Relaxed surfaces of Fe11Ru5 (P4/mmm)

Miller indices refer to the conventional cell with roughly a = 5.9 Å, c = 5.9 Å. A slab's termination, or an adsorbate's site, needn't be the most stable one. Unless it was free, the lattice is the bulk crystal's, which may come from another functional.

A (110) slab (33 Fe and 15 Ru atoms, net moment 109.8 μB), relaxed in r2SCAN with the first 16 atoms held:
48
Lattice="5.8518 0 0 0 8.3109 0 0 0 24.821" pbc="T T F"
Fe 0 0 11.365
Ru 2.926 0 11.365
Fe 1.456 2.09 11.365
Fe 4.396 2.09 11.365
Fe 0 4.155 11.365
Fe 2.926 4.155 11.365
Fe 1.456 6.221 11.365
Fe 4.396 6.221 11.365
Ru 0 2.078 13.443
Ru 2.926 2.078 13.443
Fe 1.456 4.155 13.431
Fe 4.396 4.155 13.431
Ru 0 6.233 13.443
Ru 2.926 6.233 13.443
Fe 1.456 0 13.456
Fe 4.396 0 13.456
Fe 0 0 7.241
Fe 1.455 2.068 7.195
Fe 4.397 2.068 7.195
Fe 0 4.155 7.233
Ru 2.926 4.155 7.249
Fe 1.455 6.243 7.195
Fe 4.397 6.243 7.195
Fe 2.926 0 7.28
Fe 1.451 0 9.281
Fe 4.4 0 9.281
Ru 0 2.082 9.273
Ru 2.926 2.067 9.285
Fe 1.463 4.155 9.295
Fe 4.389 4.155 9.295
Ru 0 6.229 9.273
Ru 2.926 6.244 9.285
Fe 0 0 15.524
Fe 2.926 0 15.519
Fe 1.454 2.064 15.531
Fe 4.398 2.064 15.531
Fe 0 4.155 15.523
Ru 2.926 4.155 15.515
Fe 1.454 6.247 15.531
Fe 4.398 6.247 15.531
Ru 0 2.057 17.545
Ru 2.926 2.072 17.536
Ru 2.926 6.239 17.536
Ru 0 6.254 17.545
Fe 1.473 0 17.571
Fe 4.379 0 17.571
Fe 1.436 4.155 17.597
Fe 4.415 4.155 17.597

A (101) slab (33 Fe and 15 Ru atoms, net moment 110.3 μB), relaxed in r2SCAN with the first 16 atoms held:
48
Lattice="5.8767 0 0 0 8.2933 0 0 0 24.7989" pbc="T T F"
Ru 0 2.047 11.368
Fe 2.938 2.047 11.368
Fe 1.46 4.122 11.357
Fe 4.416 4.122 11.357
Fe 0 6.194 11.368
Ru 2.938 6.194 11.368
Fe 1.46 8.266 11.379
Fe 4.416 8.266 11.379
Fe 1.46 2.027 13.442
Fe 4.416 2.027 13.442
Ru 0 4.112 13.441
Ru 2.938 4.112 13.441
Fe 1.46 6.196 13.44
Fe 4.416 6.196 13.44
Fe 0 8.258 13.441
Ru 2.938 8.258 13.441
Ru 2.938 2.072 7.233
Fe 1.441 4.125 7.221
Fe 4.435 4.125 7.221
Ru 0 6.194 7.239
Fe 1.481 8.273 7.197
Fe 4.396 8.273 7.197
Fe 0 2.076 7.311
Fe 2.938 6.197 7.279
Ru 0 0.001 9.289
Fe 1.482 2.07 9.294
Fe 4.395 2.07 9.294
Fe 0 4.109 9.288
Ru 2.938 4.155 9.282
Fe 1.439 6.195 9.293
Fe 4.437 6.195 9.293
Ru 2.938 8.258 9.29
Fe 0 2.039 15.516
Ru 2.938 2.019 15.513
Fe 1.474 4.093 15.529
Fe 4.403 4.093 15.529
Ru 0 6.155 15.524
Fe 2.938 6.179 15.516
Fe 1.449 8.245 15.508
Fe 4.428 8.245 15.508
Fe 0 4.095 17.523
Ru 0 8.228 17.53
Ru 2.938 8.26 17.509
Fe 1.415 2.037 17.586
Fe 4.461 2.037 17.586
Ru 2.938 4.089 17.56
Fe 1.493 6.165 17.589
Fe 4.384 6.165 17.589

A (100) slab (22 Fe and 10 Ru atoms, net moment 74.7 μB), relaxed in r2SCAN with the first 16 atoms held:
32
Lattice="5.8518 0 0 0 5.8767 0 0 0 24.6954" pbc="T T F"
Fe 0 0 10.148
Fe 2.926 0 10.148
Ru 0 2.938 10.148
Ru 2.926 2.938 10.148
Fe 1.456 1.46 11.609
Fe 4.396 1.46 11.609
Fe 1.456 4.416 11.609
Fe 4.396 4.416 11.609
Ru 0 0 13.087
Ru 2.926 0 13.087
Fe 0 2.938 13.087
Ru 2.926 2.938 13.087
Fe 1.456 1.46 14.565
Fe 4.396 1.46 14.565
Fe 1.456 4.416 14.565
Fe 4.396 4.416 14.565
Ru 0 0 7.291
Ru 2.926 0 7.275
Fe 0 2.938 7.297
Ru 2.926 2.938 7.318
Fe 1.474 1.431 8.667
Fe 4.378 1.431 8.667
Fe 1.474 4.446 8.667
Fe 4.378 4.446 8.667
Fe 0 0 16.036
Fe 2.926 0 16.029
Ru 0 2.938 16.081
Ru 2.926 2.938 16.074
Fe 1.468 1.378 17.404
Fe 4.384 1.378 17.404
Fe 1.468 4.499 17.404
Fe 4.384 4.499 17.404

A (001) slab (22 Fe and 10 Ru atoms, net moment 77.1 μB), relaxed in r2SCAN with the first 16 atoms held:
32
Lattice="5.8767 0 0 0 5.8767 0 0 0 24.6678" pbc="T T F"
Fe 0 0 10.136
Ru 2.938 0 10.136
Ru 0 2.938 10.136
Ru 2.938 2.938 10.136
Fe 1.46 1.46 11.606
Fe 4.416 1.46 11.606
Fe 1.46 4.416 11.606
Fe 4.416 4.416 11.606
Fe 0 0 13.062
Ru 2.938 0 13.062
Ru 0 2.938 13.062
Fe 2.938 2.938 13.062
Fe 1.46 1.46 14.518
Fe 4.416 1.46 14.518
Fe 1.46 4.416 14.518
Fe 4.416 4.416 14.518
Fe 0 0 7.236
Ru 2.938 0 7.233
Ru 0 2.938 7.233
Fe 2.938 2.938 7.251
Fe 1.455 1.455 8.632
Fe 4.422 1.455 8.632
Fe 1.455 4.422 8.632
Fe 4.422 4.422 8.632
Fe 0 0 16.01
Ru 2.938 0 16.03
Ru 0 2.938 16.03
Ru 2.938 2.938 16.067
Fe 1.419 1.419 17.41
Fe 4.458 1.419 17.41
Fe 1.419 4.458 17.41
Fe 4.458 4.458 17.41

A (210) slab (44 Fe and 20 Ru atoms, net moment 150.9 μB), relaxed in r2SCAN with the first 24 atoms held:
64
Lattice="5.8518 0 0 0 13.1406 0 0 0 24.2794" pbc="T T F"
Fe 1.456 3.281 10.507
Fe 4.396 3.281 10.507
Fe 1.456 9.844 10.491
Fe 4.396 9.844 10.491
Ru 0 5.256 11.152
Ru 2.926 5.256 11.152
Fe 0 11.827 11.152
Ru 2.926 11.827 11.152
Fe 1.456 0.669 11.813
Fe 4.396 0.669 11.813
Fe 1.456 7.231 11.797
Fe 4.396 7.231 11.797
Fe 0 2.628 12.466
Fe 2.926 2.628 12.466
Ru 0 9.198 12.466
Ru 2.926 9.198 12.466
Fe 1.456 4.587 13.119
Fe 4.396 4.587 13.119
Fe 1.456 11.166 13.135
Fe 4.396 11.166 13.135
Ru 0 0 13.78
Ru 2.926 0 13.78
Fe 0 6.57 13.78
Ru 2.926 6.57 13.78
Ru 0 6.533 7.336
Ru 2.926 6.393 7.361
Fe 0 13.033 7.364
Fe 2.926 13.027 7.382
Fe 1.462 1.934 7.851
Fe 4.39 1.934 7.851
Fe 1.477 8.474 7.905
Fe 4.375 8.474 7.905
Fe 0 3.968 8.429
Ru 2.926 3.933 8.513
Ru 0 10.48 8.504
Ru 2.926 10.482 8.523
Fe 1.443 5.919 9.211
Fe 4.409 5.919 9.211
Fe 1.446 12.459 9.204
Fe 4.406 12.459 9.204
Ru 0 1.333 9.834
Ru 2.926 1.304 9.841
Fe 0 7.892 9.845
Fe 2.926 7.875 9.836
Fe 1.464 1.986 14.414
Fe 4.388 1.986 14.414
Fe 1.455 8.548 14.443
Fe 4.397 8.548 14.443
Ru 0 3.959 15.122
Ru 2.926 3.982 15.132
Fe 0 10.527 15.072
Fe 2.926 10.529 15.063
Fe 1.441 5.95 15.794
Fe 4.411 5.95 15.794
Fe 1.453 12.456 15.791
Fe 4.399 12.456 15.791
Fe 0 1.296 16.385
Ru 2.926 1.311 16.366
Ru 0 7.969 16.383
Ru 2.926 7.959 16.372
Fe 1.47 9.962 16.888
Fe 4.382 9.962 16.888
Fe 1.432 3.211 17.003
Fe 4.42 3.211 17.003

A (211) slab (55 Fe and 25 Ru atoms, net moment 186 μB), relaxed in r2SCAN with the first 32 atoms held:
80
Lattice="8.2933 0 0 0.0351 10.1643 0 0 0 25.2299" pbc="T T F"
Fe 4.129 0.014 10.814
Ru 8.276 0.014 10.814
Fe 4.137 2.541 10.813
Fe 8.286 2.56 10.8
Ru 4.147 5.097 10.814
Ru 8.293 5.097 10.814
Fe 8.301 7.634 10.828
Fe 4.157 7.652 10.815
Fe 2.067 0.86 12.005
Fe 6.191 0.858 12.006
Ru 2.065 3.405 12.013
Fe 6.211 3.405 12.013
Fe 2.062 5.95 12.02
Fe 6.231 5.952 12.019
Ru 2.082 8.487 12.013
Fe 6.229 8.487 12.013
Ru 4.129 1.713 13.211
Ru 8.276 1.713 13.211
Fe 4.137 4.25 13.225
Fe 8.286 4.269 13.212
Ru 4.147 6.795 13.211
Fe 8.293 6.795 13.211
Fe 4.157 9.341 13.198
Fe 8.301 9.322 13.211
Fe 2.047 0.022 14.41
Ru 6.194 0.022 14.41
Fe 2.067 2.569 14.417
Fe 6.191 2.567 14.418
Fe 2.065 5.104 14.41
Ru 6.211 5.104 14.41
Fe 2.062 7.639 14.404
Fe 6.231 7.641 14.402
Fe 2.055 2.405 7.329
Fe 6.212 2.429 7.27
Ru 2.041 4.97 7.304
Fe 2.063 7.488 7.328
Fe 6.254 7.508 7.261
Ru 2.1 10.065 7.316
Fe 6.264 4.982 7.366
Fe 6.233 10.073 7.371
Fe 0.003 0.915 8.365
Fe 4.112 0.874 8.399
Ru 4.161 3.407 8.38
Fe 8.267 3.439 8.368
Fe 4.141 5.962 8.359
Fe 8.31 5.967 8.381
Ru 4.179 8.499 8.379
Ru 8.289 8.518 8.404
Fe 2.058 1.71 9.621
Ru 6.213 1.7 9.619
Fe 2.06 4.234 9.603
Fe 6.232 4.235 9.632
Fe 2.082 6.788 9.621
Ru 6.228 6.781 9.626
Fe 2.109 9.337 9.617
Fe 6.211 9.333 9.653
Fe 4.12 0.891 15.621
Fe 8.269 0.875 15.609
Fe 4.132 3.405 15.608
Ru 8.271 3.412 15.599
Fe 4.135 5.937 15.616
Fe 8.291 5.958 15.598
Ru 4.159 8.495 15.593
Ru 8.29 8.498 15.6
Fe 6.223 1.682 16.849
Fe 6.186 4.216 16.846
Fe 2.079 4.257 16.827
Ru 2.067 6.808 16.834
Fe 6.217 6.76 16.848
Fe 2.072 9.344 16.848
Ru 2.03 1.725 16.855
Fe 6.232 9.303 16.867
Ru 4.136 0.138 17.918
Fe 8.235 0.149 17.887
Fe 4.154 2.694 17.906
Ru 4.15 5.198 17.918
Ru 8.262 5.201 17.903
Fe 8.254 2.683 17.973
Fe 4.167 7.771 17.959
Fe 8.274 7.789 17.953

A (112) slab (55 Fe and 25 Ru atoms, net moment 186.8 μB), relaxed in r2SCAN with the first 32 atoms held:
80
Lattice="8.3109 0 0 0 10.1644 0 0 0 25.2044" pbc="T T F"
Fe 0 2.518 10.791
Fe 4.155 2.498 10.806
Fe 0 5.054 10.804
Ru 4.155 5.054 10.804
Fe 0 7.589 10.817
Fe 4.155 7.609 10.803
Fe 0 10.136 10.804
Fe 4.155 10.136 10.804
Fe 2.09 0.81 11.995
Fe 6.221 0.81 11.995
Ru 2.078 3.355 12.001
Ru 6.233 3.355 12.001
Fe 2.065 5.9 12.006
Fe 6.246 5.9 12.006
Ru 2.078 8.437 12.001
Ru 6.233 8.437 12.001
Ru 0 1.656 13.197
Fe 4.155 1.656 13.197
Fe 0 4.211 13.195
Fe 4.155 4.191 13.21
Fe 0 6.738 13.197
Fe 4.155 6.738 13.197
Fe 0 9.265 13.198
Fe 4.155 9.285 13.184
Fe 2.09 2.502 14.399
Fe 6.221 2.502 14.399
Ru 2.078 5.039 14.393
Ru 6.233 5.039 14.393
Fe 2.065 7.576 14.387
Fe 6.246 7.576 14.387
Ru 2.078 10.121 14.393
Ru 6.233 10.121 14.393
Fe 2.085 2.403 7.248
Fe 6.225 2.403 7.248
Ru 2.067 4.943 7.284
Ru 6.243 4.943 7.284
Fe 2.084 7.489 7.254
Fe 6.227 7.489 7.254
Ru 2.101 10.047 7.305
Ru 6.21 10.047 7.305
Fe 4.155 5.93 8.342
Fe 0 0.842 8.367
Fe 4.155 0.843 8.385
Fe 0 3.373 8.366
Fe 4.155 3.381 8.359
Fe 0 5.898 8.379
Ru 0 8.442 8.388
Fe 4.155 8.469 8.379
Ru 2.08 1.675 9.606
Ru 6.231 1.675 9.606
Fe 2.064 4.204 9.595
Fe 6.247 4.204 9.595
Ru 2.083 6.75 9.616
Ru 6.227 6.75 9.616
Fe 2.092 9.298 9.605
Fe 6.218 9.298 9.605
Fe 0 0.812 15.588
Fe 4.155 0.83 15.564
Fe 4.155 3.346 15.583
Fe 0 3.351 15.584
Fe 0 5.896 15.579
Fe 4.155 5.876 15.567
Fe 0 8.432 15.571
Ru 4.155 8.442 15.575
Ru 2.076 1.619 16.829
Ru 6.235 1.619 16.829
Fe 2.083 4.15 16.825
Fe 6.228 4.15 16.825
Ru 2.094 6.693 16.819
Ru 6.217 6.693 16.819
Fe 2.053 9.226 16.835
Fe 6.258 9.226 16.835
Fe 4.155 0.046 17.822
Fe 4.155 5.122 17.836
Fe 0 0.053 17.851
Fe 4.155 2.643 17.886
Fe 0 2.665 17.887
Ru 0 5.15 17.884
Fe 4.155 7.711 17.938
Fe 0 7.752 17.875

A (201) slab (44 Fe and 20 Ru atoms, net moment 151.4 μB), relaxed in r2SCAN with the first 24 atoms held:
64
Lattice="5.8767 0 0 0 13.0962 0 0 0 24.9236" pbc="T T F"
Fe 1.46 1.947 10.503
Fe 4.416 1.947 10.503
Ru 0 6.526 11.149
Ru 2.938 6.526 11.149
Fe 0 13.074 11.149
Ru 2.938 13.074 11.149
Fe 1.46 4.549 11.81
Fe 4.416 4.549 11.81
Fe 1.46 11.105 11.794
Fe 4.416 11.105 11.794
Fe 0 2.593 12.462
Ru 2.938 2.593 12.462
Ru 0 9.141 12.462
Fe 2.938 9.141 12.462
Fe 1.46 0.636 13.114
Fe 4.416 0.636 13.114
Fe 1.46 7.176 13.129
Fe 4.416 7.176 13.129
Fe 0 5.207 13.775
Ru 2.938 5.207 13.775
Ru 0 11.755 13.775
Ru 2.938 11.755 13.775
Fe 1.46 3.238 14.42
Fe 4.416 3.238 14.42
Ru 0 11.852 7.309
Fe 2.938 11.885 7.403
Fe 1.426 9.847 7.882
Fe 4.451 9.847 7.882
Fe 1.531 3.257 7.993
Fe 4.346 3.257 7.993
Ru 0 1.299 8.508
Ru 2.938 1.257 8.532
Ru 2.938 7.897 8.545
Fe 0 7.888 8.551
Fe 1.476 5.884 9.113
Fe 4.4 5.884 9.113
Fe 1.429 12.42 9.222
Fe 4.448 12.42 9.222
Ru 0 3.935 9.824
Fe 2.938 3.916 9.825
Fe 0 10.441 9.847
Ru 2.938 10.473 9.838
Fe 1.472 8.499 10.49
Fe 4.405 8.499 10.49
Fe 1.477 9.777 14.442
Fe 4.4 9.777 14.442
Ru 0 1.266 15.082
Fe 2.938 1.271 15.087
Fe 0 7.828 15.093
Ru 2.938 7.78 15.11
Fe 1.47 12.392 15.738
Fe 4.407 12.392 15.738
Fe 1.417 5.864 15.786
Fe 4.459 5.864 15.786
Ru 0 3.829 16.349
Ru 2.938 3.86 16.324
Ru 2.938 10.418 16.445
Fe 0 10.475 16.435
Fe 1.389 8.491 16.936
Fe 4.488 8.491 16.936
Fe 1.506 1.869 17.059
Fe 4.371 1.869 17.059
Fe 0 12.983 17.561
Ru 2.938 12.969 17.625

A (102) slab (44 Fe and 20 Ru atoms, net moment 151.1 μB), relaxed in r2SCAN with the first 28 atoms held:
64
Lattice="5.8767 0 0 0 13.1295 0 0 0 24.8969" pbc="T T F"
Fe 1.46 4.564 10.482
Fe 4.416 4.564 10.482
Fe 1.46 11.135 10.494
Fe 4.416 11.135 10.494
Ru 0 6.543 11.139
Ru 2.938 6.543 11.139
Ru 0 13.107 11.139
Fe 2.938 13.107 11.139
Fe 1.46 1.95 11.783
Fe 4.416 1.95 11.783
Fe 1.46 8.521 11.796
Fe 4.416 8.521 11.796
Fe 0 3.912 12.448
Ru 2.938 3.912 12.448
Fe 0 10.477 12.448
Ru 2.938 10.477 12.448
Fe 1.46 5.875 13.114
Fe 4.416 5.875 13.114
Fe 1.46 12.433 13.101
Fe 4.416 12.433 13.101
Ru 0 1.282 13.758
Ru 2.938 1.282 13.758
Ru 0 7.847 13.758
Fe 2.938 7.847 13.758
Fe 1.46 3.26 14.415
Fe 4.416 3.26 14.415
Fe 1.46 9.819 14.403
Fe 4.416 9.819 14.403
Ru 2.938 1.2 7.306
Fe 0 1.222 7.424
Fe 1.465 3.215 7.869
Fe 4.411 3.215 7.869
Fe 1.415 9.83 7.987
Fe 4.461 9.83 7.987
Fe 2.938 5.196 8.524
Ru 0 11.827 8.517
Ru 2.938 11.789 8.506
Ru 0 5.17 8.55
Fe 1.475 7.192 9.108
Fe 4.402 7.192 9.108
Fe 1.49 0.639 9.217
Fe 4.387 0.639 9.217
Fe 0 2.596 9.833
Ru 2.938 2.623 9.84
Ru 2.938 9.147 9.819
Fe 0 9.164 9.825
Fe 0 5.232 15.076
Ru 2.938 5.229 15.096
Fe 0 11.793 15.063
Ru 2.938 11.781 15.053
Fe 1.481 0.624 15.709
Fe 4.396 0.624 15.709
Fe 1.475 7.194 15.772
Fe 4.402 7.194 15.772
Ru 0 9.207 16.315
Ru 2.938 9.232 16.317
Ru 0 2.6 16.39
Fe 2.938 2.566 16.472
Fe 1.454 4.554 16.941
Fe 4.423 4.554 16.941
Fe 1.422 11.2 17.043
Fe 4.455 11.2 17.043
Fe 0 0.098 17.523
Ru 2.938 0.049 17.612
